Relaxed structures: P21/m HfSe3(001) on Fd-3m Si(110)

1 cell of HfSe3(001) on 1 of Si(110), with [010] along [1-10]; the film is strained by +3.1% and +1.0% in the plane and −1.0% along its normal. The learned potential PET-MAD placed the film on the substrate, for up to three pairs of terminations. DFT then relaxed up to 6 Å on each side of the interface, with the rest of the substrate held and the rest of the film rigid, and the same atoms of each slab alone.

The strained slab of P21/m HfSe3(001) alone (6 Hf and 18 Se atoms), relaxed in r2SCAN+rVV10:
24
Lattice="3.8403 0 0 0 5.431 0 0 0 38.4" pbc="T T F"
Se 0.005 2.374 6.829
Se 3.831 4.731 6.836
Hf 1.918 3.551 8.421
Se 1.919 0.835 9.398
Se 3.839 3.55 10.358
Hf 3.839 0.834 11.333
Se 1.908 2.006 12.925
Se 1.929 5.102 12.927
Se 3.835 0.53 16.167
Se 0.002 3.627 16.152
Hf 1.919 4.793 17.752
Se 1.919 2.078 18.723
Se 3.839 4.793 19.686
Hf 3.839 2.078 20.657
Se 1.908 3.249 22.249
Se 1.929 0.914 22.251
Se 3.835 1.774 25.491
Se 0.002 4.87 25.476
Hf 1.919 0.605 27.076
Se 1.918 3.322 28.052
Se 3.839 0.61 29.011
Hf 3.837 3.328 29.989
Se 1.926 2.153 31.576
Se 1.907 4.504 31.563
